Relaxed structures from a DFT study of interstitial K at the coherent twin boundary on (111) in Ge (Fd-3m)

They can include metastable forms, forms that only their symmetry keeps from distorting, and reference structures, such as a clean host or a free molecule. Many lattices were held, and may come from another functional. Learned potentials proposed many of the starting structures, and made any amorphous part.

A periodic cell with the fault and a point defect at one site (240 Ge and 1 K atoms, charge +1), relaxed in r2SCAN:
241
Lattice="12.0491 -6.9566 0 0 13.9131 0 0 0 32.8123" pbc="T T T"
K 2.01 1.163 1.627
Ge 8.072 0.003 2.447
Ge 12.029 0.033 2.447
Ge 10.025 3.446 2.447
Ge 4.038 6.99 2.447
Ge 7.996 6.96 2.447
Ge 6.043 10.402 2.447
Ge 10.01 -3.458 2.454
Ge 4.208 -0.108 2.533
Ge 6.058 3.498 2.454
Ge 2.008 3.701 2.533
Ge 11.861 6.849 2.531
Ge 2.009 10.399 2.454
Ge 11.979 -4.593 3.341
Ge 6.17 -1.241 3.342
Ge 10.058 -1.151 3.288
Ge 8.033 2.304 3.288
Ge 12.037 2.33 3.288
Ge 4.089 2.363 3.34
Ge 9.9 5.717 3.341
Ge 6.011 5.806 3.288
Ge 2.009 5.965 3.343
Ge 4.031 9.286 3.288
Ge 8.036 9.26 3.288
Ge 2.01 12.673 3.341
Ge 10.042 -1.156 5.746
Ge 8.036 2.316 5.745
Ge 12.045 2.318 5.746
Ge 6.024 5.801 5.745
Ge 4.019 9.275 5.745
Ge 8.03 9.273 5.745
Ge 12.034 -4.629 5.78
Ge 6.046 -1.172 5.786
Ge 4.031 2.328 5.779
Ge 2.008 5.822 5.786
Ge 10.019 5.785 5.785
Ge 2.008 12.736 5.78
Ge 8.053 -2.329 6.59
Ge 12.047 -2.305 6.583
Ge 2.009 1.16 6.562
Ge 6.038 1.156 6.582
Ge 10.042 1.16 6.571
Ge 8.015 4.627 6.589
Ge 12.04 4.629 6.582
Ge 4.02 4.652 6.582
Ge 2.009 8.139 6.59
Ge 6.025 8.117 6.571
Ge 10.029 8.112 6.582
Ge 4.027 11.586 6.582
Ge 2.009 1.159 9.041
Ge 10.041 1.159 9.049
Ge 6.025 8.116 9.049
Ge 4.022 -2.321 9.057
Ge 8.042 -2.325 9.062
Ge 6.029 1.156 9.056
Ge 0.001 4.643 9.057
Ge 4.016 4.643 9.056
Ge 8.023 4.632 9.062
Ge 12.044 4.636 9.057
Ge 2.008 8.127 9.062
Ge 10.037 8.112 9.057
Ge 2.007 -1.16 9.863
Ge 6.03 -1.163 9.871
Ge 10.043 -1.157 9.875
Ge -0.001 2.318 9.864
Ge 4.016 2.318 9.863
Ge 8.034 2.314 9.875
Ge 12.044 2.319 9.875
Ge 2.008 5.803 9.871
Ge 6.021 5.8 9.875
Ge 10.034 5.793 9.871
Ge 4.02 9.276 9.875
Ge 8.031 9.27 9.875
Ge 2.009 -1.159 12.317
Ge 6.027 -1.16 12.323
Ge 10.042 -1.158 12.326
Ge 0.001 2.318 12.317
Ge 4.016 2.318 12.317
Ge 8.034 2.317 12.326
Ge 12.048 2.319 12.326
Ge 2.009 5.799 12.323
Ge 6.024 5.798 12.326
Ge 10.04 5.796 12.323
Ge 4.019 9.276 12.326
Ge 8.033 9.274 12.326
Ge 6.025 -3.478 13.138
Ge 10.042 -3.479 13.133
Ge 0 -0.001 13.132
Ge 4.016 -0.001 13.131
Ge 8.033 -0.001 13.138
Ge 2.008 3.478 13.131
Ge 6.023 3.477 13.133
Ge 10.04 3.478 13.138
Ge 0.001 6.956 13.138
Ge 4.016 6.957 13.138
Ge 8.032 6.955 13.138
Ge 2.008 10.435 13.133
Ge 6.025 -3.478 15.591
Ge 10.042 -3.479 15.588
Ge 0.001 0 15.587
Ge 4.016 0 15.587
Ge 8.033 -0.001 15.591
Ge 2.009 3.478 15.587
Ge 6.024 3.478 15.588
Ge 10.041 3.479 15.591
Ge 0.001 6.956 15.591
Ge 4.016 6.956 15.591
Ge 8.034 6.956 15.591
Ge 2.009 10.436 15.588
Ge 10.041 -5.798 16.402
Ge 4.016 -2.319 16.402
Ge 8.034 -2.32 16.402
Ge 2.008 1.159 16.401
Ge 6.024 1.159 16.402
Ge 10.041 1.159 16.401
Ge 0 4.636 16.402
Ge 4.016 4.637 16.402
Ge 8.032 4.636 16.403
Ge 2.008 8.117 16.402
Ge 6.024 8.115 16.401
Ge 0 11.594 16.402
Ge 10.042 -5.797 18.857
Ge 4.016 -2.319 18.856
Ge 8.034 -2.32 18.856
Ge 2.009 1.159 18.856
Ge 6.025 1.159 18.857
Ge 10.042 1.159 18.854
Ge 0.001 4.637 18.857
Ge 4.017 4.637 18.857
Ge 8.033 4.637 18.857
Ge 2.009 8.116 18.856
Ge 6.025 8.116 18.854
Ge 0.001 11.594 18.857
Ge 2.008 -1.16 19.67
Ge 6.025 -1.16 19.668
Ge 10.041 -1.159 19.667
Ge 0 2.318 19.67
Ge 4.016 2.318 19.67
Ge 8.034 2.317 19.667
Ge 2.008 5.797 19.668
Ge 6.024 5.797 19.667
Ge 10.041 5.796 19.668
Ge -0.001 9.274 19.667
Ge 4.017 9.274 19.667
Ge 8.032 9.274 19.667
Ge 8.031 -4.638 22.118
Ge 2.01 -1.16 22.122
Ge 6.026 -1.16 22.12
Ge 10.041 -1.157 22.118
Ge 0.001 2.32 22.122
Ge 4.018 2.32 22.122
Ge 8.037 2.319 22.118
Ge 2.009 5.798 22.12
Ge 6.027 5.8 22.118
Ge 10.042 5.797 22.121
Ge 0 9.274 22.118
Ge 4.019 9.274 22.118
Ge 6.024 -3.478 22.937
Ge 10.037 -3.476 22.93
Ge 0 -0.001 22.938
Ge 4.018 -0.001 22.937
Ge 8.032 0.001 22.937
Ge 2.009 3.48 22.937
Ge 6.029 3.481 22.93
Ge 10.043 3.478 22.938
Ge 0 6.955 22.938
Ge 4.017 6.955 22.937
Ge 8.034 6.957 22.938
Ge 2.008 10.43 22.93
Ge 6.022 -3.478 25.413
Ge 10.03 -3.471 25.402
Ge 4.02 -0.001 25.413
Ge 8.031 0.003 25.413
Ge 2.009 3.482 25.413
Ge 6.037 3.486 25.402
Ge 10.044 3.479 25.413
Ge -0.001 6.955 25.413
Ge 4.018 6.954 25.413
Ge 8.035 6.959 25.413
Ge 12.047 6.956 25.414
Ge 2.009 10.422 25.402
Ge 8.03 -4.634 26.231
Ge 12.038 -4.629 26.21
Ge 6.028 -1.16 26.234
Ge 10.038 -1.156 26.231
Ge 4.031 2.327 26.21
Ge 8.038 2.322 26.231
Ge 2.01 5.8 26.234
Ge 6.03 5.801 26.231
Ge 10.041 5.797 26.235
Ge 0.001 9.272 26.231
Ge 4.018 9.272 26.231
Ge 2.01 12.74 26.21
Ge 8.025 -4.633 28.684
Ge 12.017 -4.619 28.657
Ge 6.029 -1.161 28.689
Ge 10.033 -1.155 28.684
Ge 4.048 2.338 28.656
Ge 8.04 2.323 28.684
Ge 2.008 5.802 28.689
Ge 6.032 5.802 28.684
Ge 10.037 5.795 28.689
Ge 0 9.267 28.684
Ge 4.016 9.267 28.684
Ge 2.008 12.718 28.657
Ge 2.009 1.161 29.334
Ge 8.035 -2.319 29.513
Ge 12.044 -2.307 29.497
Ge 6.038 1.161 29.497
Ge 10.042 1.16 29.511
Ge 4.024 4.65 29.497
Ge 8.032 4.638 29.513
Ge 12.044 4.628 29.497
Ge 2.009 8.119 29.513
Ge 6.025 8.117 29.511
Ge 10.029 8.117 29.497
Ge 4.023 11.584 29.497
Ge 2.008 1.161 31.741
Ge 8.042 -2.322 31.973
Ge 12.027 -2.286 31.953
Ge 6.064 1.164 31.953
Ge 10.041 1.16 31.972
Ge 8.024 4.634 31.973
Ge 12.033 4.603 31.953
Ge 4.04 4.671 31.953
Ge 2.009 8.127 31.973
Ge 6.025 8.117 31.972
Ge 10.002 8.121 31.953
Ge 4.033 11.56 31.953
Ge 4.094 -0.042 32.739
Ge 2.009 3.569 32.74
Ge 11.974 6.915 32.738
Ge 6.042 -3.486 32.798
Ge 10.047 -3.48 32.802
Ge 8.05 -0.008 32.798
Ge 6.02 3.477 32.802
Ge 10.025 3.47 32.798
Ge 8.017 6.948 32.798
Ge 0.001 6.977 32.798
Ge 4.018 6.977 32.798
Ge 2.009 10.442 32.802

A periodic cell with the fault and a point defect at one site (240 Ge and 1 K atoms, charge +1), relaxed in r2SCAN:
241
Lattice="12.0491 -6.9566 0 0 13.9131 0 0 0 32.8123" pbc="T T T"
Ge 6.03 -3.481 2.432
Ge 10.041 -3.481 2.429
Ge 4.023 -0.007 2.429
Ge 8.02 0.007 2.415
Ge 2.013 3.476 2.439
Ge 6.034 3.475 2.429
Ge 10.046 3.476 2.432
Ge 0.003 6.958 2.429
Ge 4.024 6.958 2.429
Ge 8.055 6.964 2.415
Ge 2.013 10.412 2.415
Ge 0.003 13.907 2.429
Ge 10.028 -1.151 3.212
Ge 0.002 2.315 3.246
Ge 4.026 2.315 3.245
Ge 2.014 5.799 3.245
Ge 6.049 5.806 3.211
Ge 2.014 12.73 3.212
Ge 8.038 -4.637 3.252
Ge 6.028 -1.164 3.252
Ge 8.04 2.32 3.252
Ge 10.049 5.793 3.252
Ge 0.003 9.273 3.252
Ge 4.025 9.273 3.252
Ge 12.025 -4.656 5.699
Ge 8.042 -4.628 5.709
Ge 6.016 -1.163 5.709
Ge 9.94 -1.101 5.656
Ge 4.05 2.3 5.698
Ge 8.032 2.329 5.709
Ge 12.046 2.306 5.709
Ge 2.013 5.828 5.698
Ge 10.059 5.794 5.709
Ge 6.135 5.855 5.655
Ge 4.028 9.262 5.709
Ge 2.013 12.63 5.656
Ge 8.011 -2.319 6.544
Ge 11.907 -2.234 6.485
Ge 2.013 0.987 6.484
Ge 6.044 1.149 6.544
Ge 10.031 1.18 6.544
Ge 8.066 4.638 6.544
Ge 12.043 4.612 6.544
Ge 4.17 4.721 6.484
Ge 2.014 8.131 6.544
Ge 6.045 8.136 6.544
Ge 10.032 8.107 6.544
Ge 4.034 11.569 6.544
K 2.013 3.478 7.785
Ge 8.011 -2.319 9.024
Ge 6.044 1.15 9.023
Ge 10.031 1.18 9.024
Ge 8.065 4.638 9.023
Ge 12.043 4.612 9.024
Ge 2.013 8.131 9.023
Ge 6.044 8.137 9.023
Ge 10.032 8.107 9.024
Ge 4.033 11.569 9.024
Ge 11.907 -2.234 9.084
Ge 2.013 0.987 9.083
Ge 4.17 4.721 9.083
Ge 12.024 -4.656 9.87
Ge 8.042 -4.628 9.859
Ge 6.015 -1.163 9.859
Ge 9.94 -1.101 9.912
Ge 4.05 2.3 9.869
Ge 8.032 2.329 9.858
Ge 12.045 2.307 9.859
Ge 2.013 5.829 9.87
Ge 10.058 5.794 9.859
Ge 6.134 5.856 9.912
Ge 4.028 9.263 9.859
Ge 2.013 12.631 9.912
Ge 8.037 -4.636 12.315
Ge 6.027 -1.163 12.316
Ge 0.001 2.316 12.322
Ge 4.024 2.316 12.322
Ge 8.038 2.321 12.315
Ge 2.013 5.801 12.322
Ge 10.048 5.794 12.315
Ge 0.002 9.274 12.315
Ge 4.024 9.274 12.315
Ge 10.027 -1.149 12.356
Ge 6.048 5.807 12.356
Ge 2.012 12.731 12.356
Ge 6.029 -3.48 13.135
Ge 10.04 -3.48 13.139
Ge 4.022 -0.005 13.138
Ge 2.012 3.477 13.128
Ge 6.033 3.477 13.138
Ge 10.045 3.477 13.135
Ge 0.002 6.959 13.139
Ge 4.023 6.959 13.139
Ge 0.001 13.908 13.139
Ge 8.019 0.009 13.152
Ge 8.054 6.965 13.153
Ge 2.012 10.413 13.153
Ge 6.029 -3.479 15.592
Ge 10.044 -3.479 15.596
Ge 0.004 -0.002 15.596
Ge 4.02 -0.002 15.596
Ge 8.028 0.004 15.605
Ge 2.012 3.477 15.588
Ge 6.029 3.478 15.595
Ge 10.045 3.477 15.592
Ge 0.003 6.956 15.596
Ge 4.021 6.956 15.596
Ge 8.045 6.96 15.605
Ge 2.012 10.424 15.605
Ge 10.049 -5.796 16.418
Ge 8.034 -2.319 16.409
Ge 2.011 1.159 16.407
Ge 6.022 1.161 16.417
Ge 10.042 1.158 16.41
Ge 0.004 4.636 16.407
Ge 4.019 4.636 16.407
Ge 8.037 4.637 16.41
Ge 2.011 8.108 16.418
Ge 6.03 8.115 16.41
Ge 0.003 11.59 16.41
Ge 4.019 11.591 16.409
Ge 10.047 -5.797 18.871
Ge 4.02 -2.321 18.866
Ge 8.036 -2.32 18.866
Ge 2.012 1.158 18.865
Ge 6.026 1.159 18.871
Ge 10.044 1.158 18.866
Ge 0.005 4.635 18.865
Ge 4.02 4.636 18.865
Ge 8.037 4.636 18.866
Ge 2.012 8.111 18.872
Ge 6.028 8.115 18.866
Ge 0.004 11.592 18.866
Ge 8.036 -4.639 19.68
Ge 2.011 -1.162 19.678
Ge 6.027 -1.161 19.68
Ge 10.044 -1.162 19.678
Ge 0.005 2.318 19.682
Ge 4.018 2.318 19.682
Ge 8.036 2.317 19.681
Ge 2.011 5.793 19.682
Ge 6.027 5.795 19.679
Ge 10.044 5.795 19.681
Ge 0.003 9.273 19.68
Ge 4.02 9.273 19.681
Ge 8.037 -4.64 22.134
Ge 2.013 -1.161 22.132
Ge 6.029 -1.161 22.134
Ge 10.046 -1.161 22.132
Ge 0.005 2.318 22.134
Ge 4.02 2.317 22.135
Ge 8.038 2.317 22.134
Ge 2.013 5.794 22.135
Ge 6.029 5.795 22.132
Ge 10.045 5.795 22.134
Ge 0.005 9.274 22.134
Ge 4.021 9.274 22.134
Ge 6.028 -3.481 22.951
Ge 10.045 -3.481 22.951
Ge 0.004 -0.002 22.951
Ge 4.02 -0.002 22.951
Ge 8.037 -0.003 22.951
Ge 2.012 3.476 22.952
Ge 6.028 3.476 22.951
Ge 10.045 3.476 22.951
Ge 0.004 6.954 22.951
Ge 4.02 6.954 22.951
Ge 8.036 6.954 22.951
Ge 2.012 10.433 22.951
Ge 6.028 -3.481 25.427
Ge 10.044 -3.481 25.428
Ge 0.003 -0.003 25.427
Ge 4.019 -0.003 25.428
Ge 8.036 -0.003 25.428
Ge 2.012 3.476 25.427
Ge 6.028 3.476 25.428
Ge 10.044 3.476 25.427
Ge 0.003 6.954 25.427
Ge 4.02 6.954 25.428
Ge 8.036 6.954 25.428
Ge 2.011 10.433 25.428
Ge 8.037 -4.64 26.245
Ge 2.012 -1.161 26.247
Ge 6.029 -1.162 26.245
Ge 10.046 -1.162 26.246
Ge 0.005 2.317 26.244
Ge 4.02 2.317 26.245
Ge 8.037 2.317 26.245
Ge 2.013 5.794 26.244
Ge 6.028 5.795 26.246
Ge 10.045 5.795 26.245
Ge 0.004 9.273 26.245
Ge 4.021 9.274 26.245
Ge 8.036 -4.64 28.698
Ge 2.011 -1.162 28.701
Ge 6.028 -1.163 28.699
Ge 10.045 -1.163 28.7
Ge 0.005 2.317 28.697
Ge 4.018 2.317 28.697
Ge 8.036 2.316 28.699
Ge 2.011 5.792 28.697
Ge 6.028 5.794 28.7
Ge 10.045 5.794 28.699
Ge 0.003 9.272 28.698
Ge 4.02 9.272 28.699
Ge 10.048 -5.799 29.508
Ge 4.021 -2.322 29.513
Ge 8.037 -2.321 29.513
Ge 2.012 1.157 29.515
Ge 6.026 1.158 29.508
Ge 10.045 1.157 29.513
Ge 0.005 4.635 29.514
Ge 4.02 4.635 29.515
Ge 8.037 4.635 29.513
Ge 2.012 8.111 29.508
Ge 6.029 8.114 29.513
Ge 0.004 11.591 29.513
Ge 10.05 -5.797 31.962
Ge 8.036 -2.32 31.97
Ge 2.012 1.157 31.972
Ge 6.023 1.159 31.962
Ge 10.043 1.157 31.97
Ge 0.005 4.634 31.972
Ge 4.02 4.634 31.972
Ge 8.039 4.635 31.97
Ge 2.012 8.107 31.962
Ge 6.03 8.114 31.97
Ge 0.004 11.589 31.97
Ge 4.02 11.589 31.97
Ge 6.03 -3.481 32.787
Ge 10.045 -3.48 32.784
Ge 0.005 -0.003 32.784
Ge 4.021 -0.003 32.784
Ge 8.03 0.002 32.775
Ge 2.013 3.476 32.791
Ge 6.03 3.477 32.784
Ge 10.046 3.476 32.787
Ge 0.004 6.954 32.784
Ge 4.022 6.954 32.783
Ge 8.046 6.959 32.775
Ge 2.013 10.423 32.775

A periodic cell with the fault and a point defect at one site (240 Ge and 1 K atoms, charge +1), relaxed in r2SCAN:
241
Lattice="12.0491 -6.9566 0 0 13.9131 0 0 0 32.8123" pbc="T T T"
Ge 10.039 -3.477 2.439
Ge 0 0 2.443
Ge 4.017 0 2.443
Ge 8.033 0 2.443
Ge 12.047 0.001 2.439
Ge 2.008 3.479 2.443
Ge 6.025 3.479 2.443
Ge 10.043 3.48 2.439
Ge 4.017 6.957 2.443
Ge 8.035 6.958 2.439
Ge 2.009 10.433 2.439
Ge 6.025 10.433 2.439
Ge 8.034 -4.637 3.253
Ge 12.047 -4.635 3.251
Ge 6.026 -1.163 3.251
Ge 10.042 -1.159 3.254
Ge 4.017 2.319 3.257
Ge 8.037 2.321 3.251
Ge 2.006 5.8 3.251
Ge 6.029 5.8 3.251
Ge 10.042 5.798 3.254
Ge 0.001 9.276 3.253
Ge 4.017 9.276 3.254
Ge 2.009 12.75 3.251
Ge 8.032 -4.638 5.706
Ge 12.04 -4.635 5.703
Ge 6.027 -1.168 5.703
Ge 10.042 -1.16 5.707
Ge 4.016 2.319 5.711
Ge 8.041 2.321 5.702
Ge 2.002 5.804 5.702
Ge 6.031 5.804 5.702
Ge 10.039 5.796 5.707
Ge 0 9.275 5.706
Ge 4.016 9.277 5.707
Ge 2.005 12.745 5.703
Ge 4.017 -2.319 6.528
Ge 8.038 -2.321 6.526
Ge 1.997 1.153 6.504
Ge 6.037 1.153 6.504
Ge 10.046 1.157 6.526
Ge 0 4.638 6.528
Ge 8.034 4.638 6.528
Ge 12.045 4.635 6.526
Ge 4.017 4.652 6.504
Ge 2.008 8.121 6.526
Ge 6.025 8.121 6.526
Ge 10.037 8.114 6.526
Ge 8.04 -2.323 9.002
Ge 12.045 -2.317 9.006
Ge 1.977 1.141 8.975
Ge 6.057 1.141 8.974
Ge 10.049 1.156 9.002
Ge 8.037 4.64 9.006
Ge 12.042 4.633 9.002
Ge 4.016 4.674 8.974
Ge 2.008 8.125 9.002
Ge 6.026 8.125 9.002
Ge 10.033 8.112 9.002
Ge 4.016 11.59 9.006
Ge 4.016 2.319 9.658
Ge 8.032 -4.638 9.834
Ge 12.036 -4.638 9.819
Ge 6.03 -1.171 9.819
Ge 10.039 -1.159 9.834
Ge 8.045 2.318 9.819
Ge 2.001 5.807 9.819
Ge 6.03 5.808 9.819
Ge 10.042 5.797 9.834
Ge 0 9.275 9.834
Ge 4.016 9.273 9.834
Ge 2.001 12.743 9.819
Ge 4.017 2.319 12.06
Ge 8.034 -4.638 12.292
Ge 12.011 -4.641 12.273
Ge 6.048 -1.191 12.273
Ge 10.033 -1.154 12.292
Ge 8.072 2.315 12.273
Ge 1.993 5.833 12.272
Ge 6.041 5.833 12.273
Ge 10.05 5.802 12.292
Ge 0.001 9.276 12.292
Ge 4.017 9.266 12.292
Ge 1.987 12.722 12.273
Ge 10.025 -3.469 13.116
Ge 4.017 -0.088 13.058
Ge 0.005 0.003 13.12
Ge 8.028 0.003 13.12
Ge 12.033 0.009 13.116
Ge 1.932 3.522 13.058
Ge 6.1 3.522 13.057
Ge 10.057 3.488 13.116
Ge 4.016 6.951 13.12
Ge 8.049 6.966 13.116
Ge 2.008 10.416 13.116
Ge 6.024 10.416 13.116
K 4.016 2.319 14.756
Ge 10.004 -3.48 15.577
Ge 8.065 -0.019 15.584
Ge 12.033 0.034 15.577
Ge 10.079 3.476 15.577
Ge 12.018 6.938 15.584
Ge 4.017 6.993 15.584
Ge 8.051 6.99 15.577
Ge 1.989 10.404 15.577
Ge 6.046 10.403 15.577
Ge 4.018 -0.22 15.663
Ge 1.819 3.588 15.664
Ge 6.215 3.587 15.663
Ge 10.042 -5.781 16.418
Ge 8.018 -2.326 16.418
Ge 10.039 1.175 16.419
Ge 1.995 8.106 16.418
Ge 6.038 8.106 16.418
Ge 0.015 11.587 16.418
Ge 11.906 -2.236 16.474
Ge 1.937 1.118 16.472
Ge 6.096 1.117 16.472
Ge 4.016 4.719 16.472
Ge 8.175 4.72 16.474
Ge 4.017 11.429 16.474
Ge 10.04 -5.794 18.878
Ge 8.033 -2.322 18.879
Ge 12.03 -2.306 18.921
Ge 1.995 1.151 18.914
Ge 6.041 1.151 18.914
Ge 10.045 1.162 18.879
Ge 4.018 4.655 18.914
Ge 8.055 4.65 18.921
Ge 2.006 8.117 18.879
Ge 6.029 8.117 18.878
Ge 0.002 11.591 18.878
Ge 4.018 11.57 18.921
Ge 8.034 -4.638 19.7
Ge 12.037 -4.634 19.711
Ge 6.029 -1.172 19.712
Ge 10.023 -1.148 19.719
Ge 4.017 2.319 19.692
Ge 8.046 2.322 19.711
Ge 2 5.807 19.712
Ge 6.034 5.807 19.711
Ge 10.06 5.808 19.719
Ge 0.001 9.276 19.7
Ge 4.017 9.254 19.718
Ge 2.005 12.741 19.711
Ge 4.019 2.32 22.148
Ge 8.035 -4.637 22.154
Ge 12.047 -4.633 22.163
Ge 6.027 -1.165 22.163
Ge 10.034 -1.153 22.168
Ge 8.04 2.323 22.163
Ge 2.005 5.801 22.163
Ge 6.032 5.8 22.163
Ge 10.053 5.804 22.168
Ge 0.003 9.276 22.154
Ge 4.019 9.265 22.168
Ge 2.011 12.748 22.163
Ge 10.038 -3.475 22.978
Ge 0.008 0.004 22.982
Ge 4.018 0 22.971
Ge 8.028 0.004 22.982
Ge 12.046 0.003 22.978
Ge 2.01 3.479 22.971
Ge 6.026 3.479 22.971
Ge 10.047 3.482 22.978
Ge 4.018 6.95 22.982
Ge 8.039 6.96 22.978
Ge 2.01 10.43 22.978
Ge 6.026 10.43 22.978
Ge 4.018 0.001 25.448
Ge 2.01 3.478 25.448
Ge 6.026 3.478 25.448
Ge 6.026 -3.48 25.453
Ge 10.041 -3.477 25.453
Ge 0.004 0.002 25.455
Ge 8.032 0.002 25.456
Ge 10.044 3.48 25.453
Ge 0 6.958 25.453
Ge 4.018 6.954 25.456
Ge 8.036 6.958 25.453
Ge 2.01 10.433 25.453
Ge 8.035 -4.637 26.27
Ge 2.013 -1.159 26.267
Ge 6.025 -1.159 26.267
Ge 10.042 -1.158 26.269
Ge 0.003 2.322 26.268
Ge 4.019 2.32 26.266
Ge 8.035 2.322 26.268
Ge 2.009 5.797 26.268
Ge 6.029 5.797 26.268
Ge 10.045 5.799 26.269
Ge 0.003 9.276 26.27
Ge 4.019 9.275 26.269
Ge 8.034 -4.638 28.722
Ge 2.01 -1.159 28.719
Ge 6.024 -1.159 28.72
Ge 10.041 -1.159 28.72
Ge 0.001 2.32 28.72
Ge 4.017 2.319 28.719
Ge 8.033 2.32 28.72
Ge 2.008 5.796 28.72
Ge 6.026 5.796 28.72
Ge 10.042 5.797 28.72
Ge 0.001 9.276 28.722
Ge 4.017 9.275 28.72
Ge 10.043 -5.796 29.531
Ge 4.018 -2.319 29.533
Ge 8.033 -2.318 29.531
Ge 2.01 1.16 29.532
Ge 6.026 1.16 29.531
Ge 10.042 1.16 29.531
Ge 0.001 4.638 29.533
Ge 4.018 4.638 29.531
Ge 8.034 4.638 29.533
Ge 2.01 8.115 29.531
Ge 6.026 8.115 29.531
Ge 0.002 11.595 29.531
Ge 10.043 -5.797 31.985
Ge 4.017 -2.319 31.987
Ge 8.033 -2.318 31.985
Ge 2.009 1.16 31.987
Ge 6.025 1.16 31.987
Ge 10.041 1.16 31.985
Ge 0.001 4.638 31.987
Ge 4.017 4.638 31.987
Ge 8.034 4.638 31.987
Ge 2.009 8.115 31.985
Ge 6.025 8.115 31.985
Ge 0.002 11.595 31.985
Ge 6.026 -3.479 32.797
Ge 10.041 -3.477 32.797
Ge 0.002 0.001 32.8
Ge 4.018 0.001 32.8
Ge 8.034 0.001 32.8
Ge 2.01 3.479 32.8
Ge 6.026 3.479 32.8
Ge 10.043 3.479 32.797
Ge 0 6.958 32.797
Ge 4.018 6.957 32.8
Ge 8.035 6.958 32.797
Ge 2.01 10.434 32.797
